Relaxed surfaces of Pd3Sn2Sb (Cmcm)

Miller indices refer to the conventional cell with roughly a = 12.3 Å, b = 7.1 Å, c = 5.7 Å. A slab's termination, or an adsorbate's site, needn't be the most stable one. Unless it was free, the lattice is the bulk crystal's, which may come from another functional.

A (010) slab (18 Pd, 6 Sb and 12 Sn atoms), relaxed in r2SCAN:
36
Lattice="5.6704 0 0 0 12.215 0 0 0 23.7043" pbc="T T F"
Sb 4.253 0 7.239
Sn 4.253 4.043 7.383
Sn 4.253 8.172 7.383
Pd 2.86 1.975 8.45
Pd 5.645 1.975 8.45
Pd 2.839 6.108 8.422
Pd 5.666 6.108 8.422
Pd 2.86 10.24 8.45
Pd 5.645 10.24 8.45
Sb 1.418 0 9.504
Sn 1.418 4.039 9.451
Sn 1.418 8.176 9.451
Sb 4.253 6.108 10.669
Sn 4.253 2.068 10.751
Sn 4.253 10.147 10.751
Pd 0 0 11.852
Pd 2.835 0 11.852
Pd 0 4.096 11.852
Pd 2.835 4.096 11.852
Pd 0 8.119 11.852
Pd 2.835 8.119 11.852
Sn 1.418 2.068 12.954
Sb 1.418 6.108 13.036
Sn 1.418 10.147 12.954
Sb 4.253 0 14.201
Sn 4.253 4.039 14.253
Sn 4.253 8.176 14.253
Pd 0.025 1.975 15.254
Pd 2.81 1.975 15.254
Pd 0.004 6.108 15.282
Pd 2.831 6.108 15.282
Pd 0.025 10.24 15.254
Pd 2.81 10.24 15.254
Sn 1.418 4.043 16.321
Sn 1.418 8.172 16.321
Sb 1.418 0 16.465

A (010) slab with CO added as an adsorbate (1 C, 1 O, 18 Pd, 6 Sb and 12 Sn atoms), relaxed in r2SCAN with the first 24 atoms held:
38
Lattice="5.6704 0 0 0 12.215 0 0 0 23.7043" pbc="T T F"
Sb 4.253 0 5.989
Sn 4.253 4.043 6.133
Sn 4.253 8.172 6.133
Pd 2.86 1.975 7.2
Pd 5.645 1.975 7.2
Pd 2.839 6.108 7.172
Pd 5.666 6.108 7.172
Pd 2.86 10.24 7.2
Pd 5.645 10.24 7.2
Sn 1.418 4.039 8.201
Sn 1.418 8.176 8.201
Sb 1.418 0 8.254
Sb 4.253 6.108 9.419
Sn 4.253 2.068 9.501
Sn 4.253 10.147 9.501
Pd 0 0 10.602
Pd 2.835 0 10.602
Pd 0 4.096 10.602
Pd 2.835 4.096 10.602
Pd 0 8.119 10.602
Pd 2.835 8.119 10.602
Sn 1.418 2.068 11.704
Sn 1.418 10.147 11.704
Sb 1.418 6.108 11.786
Sb 4.494 0 12.952
Sn 4.237 3.993 12.974
Sn 4.237 8.222 12.974
Pd 2.832 1.715 13.992
Pd 0.062 2.119 14.036
Pd 2.902 6.108 13.962
Pd 0.062 10.096 14.036
Pd 2.832 10.5 13.992
Pd 0.079 6.108 14.264
Sn 1.724 3.95 15.048
Sn 1.724 8.265 15.048
Sb 1.186 0 15.259
C 4.974 6.108 16.061
O 4.591 6.108 17.136

A (010) slab with CO added as an adsorbate (1 C, 1 O, 18 Pd, 6 Sb and 12 Sn atoms), relaxed in r2SCAN with the first 24 atoms held:
38
Lattice="5.6704 0 0 0 12.215 0 0 0 23.7043" pbc="T T F"
Sb 4.253 0 5.989
Sn 4.253 4.043 6.133
Sn 4.253 8.172 6.133
Pd 2.86 1.975 7.2
Pd 5.645 1.975 7.2
Pd 2.839 6.108 7.172
Pd 5.666 6.108 7.172
Pd 2.86 10.24 7.2
Pd 5.645 10.24 7.2
Sn 1.418 4.039 8.201
Sn 1.418 8.176 8.201
Sb 1.418 0 8.254
Sb 4.253 6.108 9.419
Sn 4.253 2.068 9.501
Sn 4.253 10.147 9.501
Pd 0 0 10.602
Pd 2.835 0 10.602
Pd 0 4.096 10.602
Pd 2.835 4.096 10.602
Pd 0 8.119 10.602
Pd 2.835 8.119 10.602
Sn 1.418 2.068 11.704
Sn 1.418 10.147 11.704
Sb 1.418 6.108 11.786
Sb 4.253 0.001 12.923
Sn 4.253 3.985 12.954
Sn 4.253 8.23 12.955
Pd 0.021 1.956 14.012
Pd 2.815 1.956 14.012
Pd 0.02 10.26 14.011
Pd 2.815 10.26 14.011
Pd 2.87 6.108 14.181
Pd 5.636 6.108 14.181
Sn 1.418 3.966 15.111
Sn 1.418 8.249 15.108
Sb 1.418 0 15.257
C 4.253 6.106 15.736
O 4.253 6.114 16.892
